Relaxed structures from a DFT study of these cases:
- Ge on In's site with added H near the interface of amorphous Al2O3 on amorphous In3GaZn2O8
- Ge on In's site near the interface of amorphous Al2O3 on amorphous In3GaZn2O8

They can include metastable forms and reference structures, such as a clean host or a free molecule. Learned potentials proposed many of the starting structures, and made any amorphous part.

A periodic cell (Al52Ga10GeHIn29O158Zn20, charge +2), relaxed in r2SCAN:
271
Lattice="11 0 0 0 11 0 0 0 26.1985" pbc="T T T"
O 7.536 9.474 0.245
O 0.333 10.067 0.209
In 8.262 3.514 0.38
In 2.563 3.749 0.642
O 5.561 7.152 0.647
Zn 6.928 0.235 0.805
Zn 3.595 0.347 0.771
O 9.232 5.17 1.036
Ga 5.735 5.258 1.059
In 3.481 7.451 1.108
In 9.4 9.119 1.054
O 5.976 3.193 1.161
O 1.329 7.736 1.171
O 3.857 5.214 1.441
In 0.087 6.043 1.396
Zn 0.06 2.443 1.606
O 9.196 2.235 1.708
O 3.275 9.68 1.737
O 3.293 2.042 1.928
Zn 1.341 9.713 1.95
O 1.053 3.976 2.29
O 5.842 0.12 2.438
O 9.433 7.505 2.392
O 8.837 10.536 2.547
O 0.871 0.802 2.552
Zn 8.454 5.742 2.716
In 5.324 2.135 2.797
O 6.523 5.612 2.784
O 3.942 7.268 3.183
Ga 10.318 0.128 3.447
Zn 4.085 5.177 3.436
Ga 2.325 1.561 3.48
Zn 8.859 2.754 3.507
O 0.558 6.515 3.619
O 0.212 9.456 3.616
In 4.276 9.476 3.56
O 7.16 1.996 3.945
O 9.427 4.512 4.04
Ga 10.191 7.746 4.086
In 7.257 10.712 4.103
O 4.682 3.518 4.244
O 3.53 0.384 4.287
In 0.629 4.443 4.323
Zn 2.304 7.122 4.275
O 6.128 8.95 4.261
In 6.371 6.895 4.535
O 10.063 1.525 4.582
O 1.753 2.572 4.928
O 2.622 5.285 4.856
O 8.522 7.116 4.982
O 2.876 8.757 5.196
Zn 1.123 9.541 5.351
O 8.819 10.179 5.544
In 6.306 2.905 5.628
O 6.83 5.014 5.759
O 10.826 8.103 5.898
Zn 4.299 0.527 6.033
O 6.329 0.526 5.951
In 8.942 5.015 6.064
O 4.991 6.885 6.134
In 3.122 3.86 6.199
O 0.092 4.831 6.343
In 9.192 1.042 6.41
Zn 1.116 1.621 6.563
O 4.527 2.377 6.664
O 8.101 2.935 6.788
In 8.855 8.393 6.753
O 1.073 10.682 6.867
In 3.813 8.251 7.042
Zn 0.37 6.569 7.059
Zn 5.727 5.539 7.28
O 10.537 2.031 7.593
O 4.333 10.279 7.602
O 9.334 6.44 7.678
O 2.124 2.797 7.795
O 7.104 8.711 7.799
O 1.745 7.772 7.892
In 6.468 10.723 7.877
O 4.144 4.692 8.135
Ga 0.884 9.467 8.201
O 8.419 0.412 8.355
In 4.054 2.546 8.726
In 8.006 2.483 8.843
O 10.152 9.16 8.855
O 6.042 1.696 8.996
O 6.575 5.665 9.033
In 0.41 3.115 9.113
O 4.354 7.958 9.137
Zn 8.601 5.562 9.244
In 6.529 7.756 9.553
O 9.355 3.841 9.719
O 1.801 9.696 9.813
In 3.951 10.021 9.777
Zn 2.192 7.594 9.867
O 3.427 1.005 9.997
In 9.466 0.007 10.122
In 4.609 5.365 10.119
O 6.15 9.892 10.097
O 10.941 1.395 10.363
O 1.865 3.914 10.397
Ga 10.087 8.015 10.373
O 8.445 7.164 10.454
Zn 1.619 0.537 10.609
O 0.482 6.89 10.619
O 4.618 3.35 10.739
H 6.613 10.31 10.833
O 8.012 1.532 10.904
Zn 5.977 1.87 10.998
O 3.196 6.615 11.244
O 5.752 6.633 11.45
O 9.873 9.495 11.542
Ga 2.98 2.918 11.619
In 9.213 2.889 11.93
In 1.372 5.42 11.922
O 3.693 9.315 11.901
Zn 7.778 6.391 12.18
O 2.156 1.404 12.287
Ge 4.479 7.629 12.329
O 10.848 3.965 12.421
O 7.91 4.519 12.555
O 5.34 1.243 12.702
O 2.918 4.255 12.852
O 5.917 8.617 12.908
Zn 5.372 10.414 13.069
O 10.053 1.35 13.299
Ga 9.888 8.986 13.323
O 8.586 7.653 13.449
Ga 0.876 1.434 13.586
In 2.4 9.354 13.583
O 0.586 8.319 13.708
O 3.573 7.439 13.845
O 0.832 5.667 14.02
O 5.7 3.883 14.241
Al 10.946 4.185 14.16
Ga 5.927 2.05 14.254
Al 7.538 4.224 14.268
O 7.746 2.407 14.403
Zn 3.908 4.561 14.365
O 1.386 10.917 14.497
O 0.95 2.863 14.73
In 7.105 8.518 14.656
O 6.407 10.513 14.742
O 9.422 9.925 14.849
O 9.407 4.495 14.979
Al 0.681 7.073 14.976
In 9.164 1.075 15.231
O 7.271 5.721 15.337
O 3.088 9.328 15.595
O 4.071 5.778 15.911
O 10.156 7.256 15.864
Al 3.686 7.618 15.856
O 5.274 1.586 15.958
Al 8.954 5.942 15.958
O 5.62 7.688 15.972
O 1.952 6.891 16.134
Al 1.875 10.5 16.229
O 3.015 3.538 16.278
Al 6.177 0.093 16.379
Al 5.787 5.857 16.419
Al 9.755 8.974 16.354
Al 1.246 2.646 16.512
O 10.4 2.068 16.688
Al 2.361 5.194 16.679
O 8.064 8.504 16.654
O 7.871 0.407 16.825
O 2.079 1.129 16.826
O 0.324 9.704 16.894
Al 4.538 2.889 16.966
O 0.633 4.341 16.979
O 5.75 4.187 17.227
Al 9.79 3.578 17.416
O 5.492 9.845 17.41
O 8.886 5.15 17.524
Al 6.536 8.281 17.531
O 8.053 2.886 17.849
O 3.844 7.758 17.851
O 6.629 6.42 17.978
Al 7.27 4.451 18.139
O 2.61 10.245 18.142
Al 7.934 1.238 18.383
O 4.203 2.04 18.448
O 2.532 5.322 18.427
Al 4.096 9.399 18.378
Al 0.846 9.631 18.643
Al 2.544 1.128 18.686
O 1.433 2.591 18.734
Al 2.709 6.97 18.958
Al 1.112 4.387 19.101
O 1.331 8.017 19.149
O 6.466 0.619 19.16
O 10.222 3.509 19.192
O 10.15 9.115 19.233
O 6.816 8.561 19.274
O 9.35 0.892 19.38
O 0.039 5.774 19.442
O 0.83 0.225 19.517
Al 10.905 1.858 19.523
Al 7.212 6.827 19.717
O 7.505 4.769 19.883
Al 10.665 7.462 19.906
Al 5.067 1.571 19.966
Al 9.437 5.063 19.973
O 8.926 6.837 20.038
O 4.52 9.378 20.153
Al 6.37 10.016 20.316
Al 9.468 10.351 20.263
O 3.346 0.889 20.38
O 3.427 6.795 20.549
O 1.842 4.316 20.886
O 5.925 6.418 20.887
O 5.901 2.865 20.959
O 7.966 10.236 21.083
O 0.46 1.911 21.249
Al 6.117 4.663 21.336
Al 4.815 7.787 21.316
Al 0.962 0.199 21.449
O 5.558 0.398 21.388
O 2.08 9.834 21.542
Al 3.787 10.51 21.488
O 9.83 4.65 21.643
Al 2.933 5.512 21.646
O 0.145 7.451 21.619
O 10.424 10.402 21.718
O 6.151 8.822 21.979
Al 1.371 3.106 22.087
O 4.35 4.595 22.214
Al 6.485 1.714 22.301
Al 1.691 8.167 22.395
Al 0.098 5.774 22.535
O 3.608 8.27 22.596
O 8.153 2.288 22.688
Al 7.547 9.588 22.673
O 7.17 4.859 22.836
O 1.872 6.311 22.804
O 2.758 2.416 23.001
Al 8.8 4.08 22.973
O 0.637 4.054 23.33
O 3.97 10.92 23.299
O 1 0.426 23.424
Al 10.446 10.007 23.423
Al 4.124 3.416 23.522
O 8.971 8.905 23.476
O 7.019 0.09 23.588
O 5.571 2.404 23.692
O 9.818 5.894 23.787
Al 2.635 0.863 23.881
O 0.734 8.813 23.865
O 4.981 6.425 24.107
Al 6.533 5.756 24.246
Al 4.113 7.892 24.225
Al 8.497 1.467 24.254
Al 9.226 7.382 24.425
Al 5.393 10.791 24.361
O 9.815 0.318 24.565
O 9.325 3.361 24.6
O 5.35 9.088 24.832
O 7.531 7.113 24.853
Al 0.053 3.855 24.956
O 3.989 3.392 25.306
Al 0.509 0.609 25.359
O 2.788 8.029 25.36
O 2.327 0.613 25.557
Al 5.668 2.588 25.596
O 6.576 4.597 25.586
Al 1 8.406 25.626
O 7.439 1.781 25.662
O 5.168 0.763 25.838
O 10.248 7.756 25.811
Al 6.517 8.201 25.836
O 0.446 2.336 25.855
O 1 4.952 25.974

A periodic cell (Al52Ga10GeHIn29O158Zn20, charge +2), relaxed in HSE06:
271
Lattice="11 0 0 0 11 0 0 0 26.1985" pbc="T T T"
O 7.523 9.473 0.23
O 0.323 10.061 0.194
In 8.246 3.529 0.384
In 2.574 3.752 0.648
O 5.529 7.171 0.609
Zn 6.933 0.236 0.805
Zn 3.601 0.35 0.769
O 9.239 5.169 1.026
Ga 5.725 5.286 1.04
In 9.374 9.107 1.042
O 5.983 3.204 1.143
In 3.464 7.466 1.089
O 1.312 7.715 1.138
O 3.855 5.221 1.424
In 0.091 6.021 1.393
Zn 0.052 2.442 1.598
O 9.184 2.266 1.708
O 3.257 9.68 1.736
O 3.287 2.048 1.929
Zn 1.321 9.712 1.934
O 1.045 3.982 2.285
O 5.838 0.16 2.425
O 9.423 7.51 2.373
O 8.819 10.533 2.525
O 0.855 0.805 2.552
Zn 8.452 5.745 2.704
In 5.331 2.159 2.78
O 6.513 5.65 2.754
O 3.898 7.27 3.155
Ga 10.296 0.117 3.429
Zn 4.055 5.17 3.42
Ga 2.317 1.551 3.476
Zn 8.843 2.731 3.521
O 0.527 6.509 3.6
O 0.195 9.454 3.599
In 4.219 9.457 3.571
O 7.133 1.993 3.962
O 9.406 4.504 4.029
Ga 10.166 7.75 4.066
In 7.218 10.719 4.104
O 4.682 3.519 4.222
O 6.09 8.96 4.204
O 3.502 0.362 4.288
In 0.605 4.447 4.313
Zn 2.275 7.106 4.261
In 6.35 6.91 4.505
O 10.041 1.492 4.585
O 2.603 5.27 4.846
O 1.732 2.573 4.91
O 8.475 7.123 4.944
O 2.826 8.738 5.191
Zn 1.077 9.529 5.361
O 8.779 10.168 5.516
In 6.29 2.911 5.635
O 6.806 5.017 5.762
O 10.756 8.108 5.874
Zn 4.33 0.519 6.014
O 6.343 0.516 5.995
In 8.913 5.01 6.039
O 4.987 6.928 6.098
In 3.104 3.842 6.173
O 0.052 4.857 6.309
In 9.164 1.01 6.403
Zn 1.071 1.634 6.555
O 4.508 2.381 6.639
O 8.098 2.934 6.746
In 8.775 8.385 6.713
O 0.976 10.69 6.86
In 3.766 8.234 7.029
Zn 0.304 6.592 7.052
Zn 5.723 5.608 7.275
O 10.485 2.066 7.583
O 9.274 6.45 7.637
O 4.311 10.255 7.558
O 2.107 2.814 7.772
O 1.681 7.793 7.876
O 7.112 8.761 7.857
In 6.44 10.75 7.962
O 4.153 4.692 8.11
Ga 0.834 9.479 8.205
O 8.418 0.416 8.357
In 4.063 2.584 8.702
In 8.085 2.493 8.79
O 6.076 1.778 8.933
O 10.135 9.182 8.915
O 6.525 5.811 9.041
In 0.406 3.12 9.088
O 4.257 7.902 9.104
Zn 8.537 5.634 9.236
In 6.477 7.895 9.633
O 9.358 3.906 9.677
In 3.919 10.039 9.687
O 1.799 9.738 9.777
Zn 2.193 7.624 9.869
O 3.409 1.054 9.956
In 9.42 0.002 10.148
In 4.609 5.42 10.073
O 5.996 9.947 10.193
O 10.908 1.405 10.341
O 1.842 3.916 10.38
Ga 10.073 8.03 10.414
O 8.425 7.187 10.501
Zn 1.602 0.56 10.585
O 4.638 3.398 10.734
O 0.492 6.931 10.659
O 8.072 1.603 10.856
Zn 6.033 1.871 10.903
O 3.188 6.583 11.252
O 5.719 6.643 11.496
Ga 2.977 2.917 11.558
O 9.854 9.508 11.585
In 9.279 2.933 11.85
In 1.404 5.431 11.915
O 3.641 9.248 11.858
Zn 7.739 6.407 12.225
Zn 5.598 10.303 12.173
O 2.145 1.421 12.264
O 10.863 4.016 12.41
Ge 4.43 7.608 12.356
O 5.482 1.136 12.576
O 7.878 4.484 12.561
O 2.95 4.227 12.831
H 5.537 3.819 13.043
O 5.838 8.625 12.981
O 10.068 1.447 13.344
Ga 9.886 8.962 13.35
O 8.521 7.69 13.513
Ga 0.898 1.45 13.591
In 2.447 9.382 13.599
O 0.6 8.348 13.742
O 3.524 7.442 13.865
O 5.63 3.688 13.997
O 0.863 5.671 14.025
Al 10.972 4.19 14.148
Ga 6.068 1.579 14.25
Al 7.619 4.135 14.273
O 7.723 2.373 14.517
Zn 3.733 4.359 14.487
O 1.425 10.94 14.501
In 7.043 8.691 14.645
O 0.993 2.887 14.738
O 6.499 10.717 14.787
O 9.417 4.503 14.929
O 9.441 9.948 14.856
Al 0.697 7.078 14.98
In 9.197 1.068 15.263
O 7.226 5.584 15.322
O 3.069 9.31 15.621
O 10.147 7.249 15.844
Al 3.676 7.599 15.833
O 4.067 5.749 15.883
Al 8.923 5.944 15.903
O 5.626 7.672 15.946
O 5.308 1.596 16.003
O 1.948 6.875 16.158
Al 1.874 10.497 16.236
O 3.039 3.533 16.281
Al 9.75 8.968 16.338
Al 5.773 5.854 16.403
Al 6.235 0.13 16.498
Al 1.231 2.639 16.528
O 8.046 8.511 16.611
O 10.408 2.097 16.688
Al 2.351 5.197 16.712
O 2.067 1.128 16.846
O 7.945 0.4 16.898
O 0.316 9.701 16.898
Al 4.555 2.868 17
O 0.655 4.34 16.991
O 5.75 4.179 17.206
Al 9.8 3.593 17.435
O 5.499 9.819 17.394
O 8.893 5.154 17.474
Al 6.535 8.256 17.51
O 3.853 7.737 17.848
O 8.067 2.903 17.869
O 6.64 6.404 17.95
Al 7.279 4.47 18.111
O 2.612 10.242 18.146
Al 7.958 1.266 18.427
O 2.539 5.316 18.45
Al 4.094 9.384 18.357
O 4.187 2.046 18.476
Al 0.848 9.632 18.645
Al 2.534 1.12 18.705
O 1.435 2.596 18.747
Al 2.712 6.971 18.961
O 6.452 0.629 19.118
Al 1.112 4.389 19.12
O 1.333 8.017 19.146
O 10.233 3.521 19.201
O 10.16 9.123 19.242
O 6.805 8.538 19.253
O 9.364 0.919 19.421
O 0.038 5.778 19.438
O 0.835 0.231 19.519
Al 10.918 1.869 19.542
Al 7.212 6.811 19.707
O 7.51 4.784 19.86
Al 10.668 7.465 19.902
Al 5.063 1.564 19.979
Al 9.438 5.074 19.976
O 8.928 6.841 20.021
O 4.517 9.373 20.133
Al 6.362 9.996 20.299
Al 9.48 10.36 20.265
O 3.344 0.88 20.391
O 3.427 6.794 20.552
O 1.835 4.327 20.901
O 5.921 6.408 20.875
O 5.91 2.861 20.963
O 7.963 10.231 21.049
O 0.476 1.916 21.258
Al 6.113 4.658 21.34
Al 4.818 7.782 21.306
O 5.57 0.393 21.364
Al 0.966 0.202 21.461
O 2.071 9.83 21.535
Al 3.784 10.491 21.482
O 9.832 4.656 21.638
O 0.143 7.449 21.613
Al 2.932 5.518 21.655
O 10.421 10.416 21.721
O 6.154 8.824 21.946
Al 1.369 3.116 22.1
O 4.346 4.59 22.215
Al 6.498 1.704 22.31
Al 1.683 8.173 22.388
Al 0.093 5.78 22.53
O 3.608 8.289 22.578
Al 7.537 9.606 22.648
O 8.155 2.316 22.694
O 7.164 4.872 22.834
O 1.867 6.323 22.803
O 2.749 2.431 23.016
Al 8.806 4.124 22.986
O 0.623 4.067 23.332
O 3.971 10.936 23.278
O 1.008 0.428 23.417
Al 10.431 10.011 23.419
O 7.003 0.103 23.55
Al 4.128 3.414 23.525
O 8.954 8.919 23.455
O 5.567 2.399 23.688
O 9.783 5.903 23.755
Al 2.638 0.869 23.876
O 0.719 8.817 23.852
O 4.975 6.45 24.072
Al 6.519 5.774 24.237
Al 4.104 7.912 24.21
Al 8.535 1.528 24.258
Al 5.392 10.811 24.341
Al 9.207 7.396 24.402
O 9.818 0.334 24.547
O 9.331 3.37 24.603
O 7.515 7.132 24.831
O 5.343 9.107 24.804
Al 0.065 3.831 24.962
Al 0.516 0.596 25.347
O 3.994 3.392 25.306
O 2.779 8.043 25.344
O 2.331 0.604 25.547
O 7.444 1.798 25.645
Al 5.669 2.581 25.59
O 6.575 4.632 25.587
Al 0.981 8.407 25.612
O 5.171 0.765 25.825
O 0.44 2.314 25.848
O 10.226 7.775 25.782
Al 6.498 8.216 25.811
O 1.005 4.923 25.977

A periodic cell (Al52Ga10In30O158Zn20), relaxed in r2SCAN:
270
Lattice="11 0 0 0 11 0 0 0 26.1985" pbc="T T T"
O 7.532 9.489 0.223
O 0.33 10.084 0.187
In 8.238 3.536 0.373
In 2.544 3.741 0.634
O 5.536 7.171 0.62
Zn 3.603 0.35 0.761
Zn 6.955 0.26 0.805
O 9.225 5.191 0.994
Ga 5.713 5.273 1.035
In 9.391 9.127 1.045
O 5.961 3.199 1.143
In 3.455 7.458 1.083
O 1.306 7.748 1.141
O 3.838 5.218 1.415
In 0.083 6.043 1.39
Zn 0.03 2.414 1.615
O 9.159 2.252 1.699
O 3.256 9.686 1.718
O 3.273 2.039 1.915
Zn 1.321 9.733 1.942
O 1.025 3.968 2.257
O 5.846 0.137 2.405
O 9.416 7.508 2.368
O 8.826 10.548 2.528
O 0.844 0.791 2.569
O 6.521 5.626 2.731
Zn 8.453 5.733 2.696
In 5.31 2.139 2.791
O 3.899 7.266 3.148
Zn 4.066 5.185 3.424
Ga 10.287 0.095 3.497
Ga 2.322 1.54 3.478
Zn 8.825 2.735 3.515
O 0.533 6.504 3.58
O 0.204 9.44 3.6
In 4.239 9.453 3.554
O 7.124 1.98 3.961
O 9.405 4.503 4.005
Ga 10.164 7.737 4.074
In 7.232 10.71 4.116
O 4.671 3.529 4.218
O 6.114 8.944 4.194
O 3.569 0.388 4.258
In 0.608 4.426 4.295
Zn 2.274 7.111 4.272
In 6.38 6.893 4.497
O 10.021 1.521 4.592
O 2.594 5.269 4.817
O 1.728 2.558 4.901
O 8.502 7.12 4.955
O 2.846 8.752 5.17
Zn 1.09 9.517 5.37
O 8.857 10.154 5.479
In 6.272 2.892 5.652
O 6.823 5.005 5.674
O 10.8 8.08 5.864
Zn 4.343 0.463 6.026
O 6.39 0.487 6.024
O 4.941 6.874 6.031
In 8.924 4.989 6.051
In 3.097 3.855 6.187
O 0.074 4.828 6.289
In 9.12 1.009 6.423
Zn 1.065 1.622 6.55
O 4.478 2.324 6.609
O 8.074 2.95 6.774
In 8.842 8.387 6.769
O 1.001 10.679 6.862
Zn 0.341 6.552 7.048
In 3.797 8.217 7.032
Zn 5.737 5.582 7.199
O 10.475 2.074 7.542
O 9.339 6.421 7.639
O 4.297 10.232 7.56
O 2.081 2.8 7.764
O 1.706 7.763 7.837
O 7.1 8.696 7.812
O 4.159 4.652 8.015
In 6.425 10.699 8.029
Ga 0.854 9.465 8.213
O 8.408 0.41 8.381
In 4.016 2.512 8.685
In 8.033 2.505 8.842
O 10.122 9.133 8.841
O 6.048 1.753 8.938
O 6.604 5.706 8.893
In 0.365 3.039 9.13
O 4.304 7.861 9.097
Zn 8.578 5.587 9.231
In 6.518 7.83 9.644
O 9.356 3.869 9.723
Zn 2.182 7.504 9.8
O 1.791 9.632 9.802
In 3.936 9.968 9.777
O 3.373 0.977 9.923
In 4.674 5.34 9.995
O 6.051 9.937 10.145
In 9.359 10.984 10.205
O 10.928 1.286 10.31
O 1.782 3.815 10.412
Ga 10.089 8.005 10.373
O 8.464 7.151 10.462
Zn 1.613 0.468 10.623
O 0.462 6.863 10.607
O 4.585 3.331 10.667
O 8.027 1.599 10.901
Zn 5.969 1.834 10.923
O 3.115 6.376 11.067
O 5.925 6.456 11.31
Ga 2.979 2.894 11.587
O 9.861 9.461 11.569
In 1.352 5.369 11.899
O 3.694 9.47 11.921
In 9.156 2.914 12.033
Zn 7.77 6.429 12.226
O 2.15 1.384 12.276
Zn 5.611 10.294 12.296
In 4.47 7.452 12.376
O 10.796 3.99 12.505
O 5.413 1.139 12.589
O 7.907 4.537 12.687
O 6.192 8.598 12.822
O 2.893 4.201 12.856
O 10.07 1.358 13.32
Ga 9.921 8.92 13.346
Ga 0.892 1.463 13.589
O 8.657 7.567 13.574
In 2.495 9.473 13.633
O 0.635 8.398 13.769
O 0.861 5.697 14.035
O 3.34 7.536 14.032
Ga 5.982 1.699 14.249
O 5.574 3.608 14.242
Al 10.989 4.215 14.236
Al 7.282 4.111 14.27
O 7.756 2.37 14.412
Zn 3.816 4.326 14.446
O 1.392 10.977 14.549
In 7.14 8.707 14.623
O 6.462 10.714 14.739
O 1.007 2.88 14.753
O 9.403 9.918 14.845
Al 0.757 7.113 14.99
In 9.198 1.07 15.255
O 9.597 4.418 15.308
O 7.256 5.568 15.373
O 3.104 9.405 15.725
O 4.062 5.778 15.884
O 10.199 7.264 15.886
Al 3.65 7.651 15.858
O 5.642 7.699 15.93
Al 8.949 5.97 15.962
O 5.303 1.568 16.051
O 3.05 3.537 16.29
O 1.935 6.907 16.253
Al 9.771 8.97 16.347
Al 1.861 10.543 16.256
Al 6.229 0.111 16.439
Al 5.761 5.878 16.413
Al 1.269 2.649 16.535
O 8.071 8.495 16.636
O 10.445 2.068 16.714
Al 2.41 5.215 16.704
O 7.937 0.388 16.878
O 2.109 1.151 16.877
O 0.312 9.746 16.918
Al 4.572 2.885 16.987
O 0.715 4.351 17.029
Al 9.802 3.675 17.243
O 5.724 4.219 17.262
O 5.517 9.844 17.415
Al 6.536 8.278 17.504
O 8.887 5.251 17.597
O 8.057 2.937 17.756
O 3.868 7.766 17.866
O 6.609 6.447 17.97
Al 7.275 4.49 18.112
O 2.604 10.279 18.227
Al 4.09 9.419 18.347
Al 7.951 1.313 18.373
O 4.192 2.083 18.489
O 2.578 5.328 18.458
Al 2.55 1.158 18.719
Al 0.843 9.664 18.661
O 1.448 2.611 18.775
Al 2.7 6.994 18.944
Al 1.103 4.413 19.049
O 6.468 0.675 19.138
O 10.216 3.553 19.106
O 1.327 8.048 19.159
O 10.143 9.149 19.246
O 6.823 8.582 19.259
O 9.328 0.963 19.411
O 0.057 5.814 19.428
O 0.787 0.257 19.532
Al 10.887 1.917 19.495
Al 7.209 6.851 19.7
O 7.483 4.783 19.868
Al 9.439 5.084 19.885
Al 10.655 7.49 19.893
Al 5.064 1.601 19.977
O 8.921 6.856 20.024
O 4.525 9.409 20.138
Al 6.37 10.047 20.277
Al 9.47 10.405 20.253
O 3.331 0.927 20.421
O 3.415 6.836 20.548
O 1.821 4.357 20.887
O 5.919 6.446 20.874
O 5.9 2.887 20.968
O 7.96 10.261 21.061
O 0.431 1.952 21.246
Al 6.125 4.688 21.306
Al 4.812 7.819 21.293
Al 0.945 0.241 21.437
O 5.564 0.417 21.372
O 2.059 9.864 21.536
Al 3.776 10.522 21.48
O 9.823 4.674 21.585
Al 2.924 5.54 21.628
O 0.128 7.483 21.611
O 10.406 10.445 21.723
O 6.146 8.839 21.976
Al 1.354 3.14 22.072
O 4.343 4.622 22.199
Al 6.489 1.731 22.297
Al 1.679 8.195 22.374
Al 0.084 5.794 22.488
O 3.603 8.313 22.58
Al 7.538 9.618 22.648
O 8.153 2.321 22.674
O 7.164 4.886 22.819
O 1.86 6.341 22.789
Al 8.81 4.132 22.944
O 2.741 2.454 22.997
O 0.606 4.079 23.317
O 3.965 10.951 23.287
O 0.997 0.46 23.423
Al 10.43 10.03 23.415
Al 4.119 3.443 23.504
O 8.955 8.93 23.461
O 7.009 0.117 23.566
O 5.563 2.426 23.68
O 9.78 5.912 23.733
O 0.723 8.842 23.849
Al 2.633 0.898 23.87
O 4.965 6.448 24.09
Al 8.514 1.522 24.243
Al 6.517 5.776 24.226
Al 4.102 7.919 24.205
Al 5.39 10.812 24.345
Al 9.206 7.4 24.396
O 9.808 0.345 24.556
O 9.316 3.385 24.585
O 7.514 7.131 24.836
O 5.338 9.111 24.819
Al 0.045 3.866 24.95
Al 0.511 0.626 25.342
O 3.976 3.407 25.291
O 2.773 8.049 25.336
O 2.329 0.643 25.549
O 7.435 1.802 25.642
Al 5.654 2.597 25.583
O 6.556 4.617 25.568
Al 0.983 8.423 25.606
O 5.162 0.779 25.82
O 10.23 7.778 25.777
Al 6.503 8.221 25.822
O 0.432 2.348 25.854
O 0.995 4.967 25.955
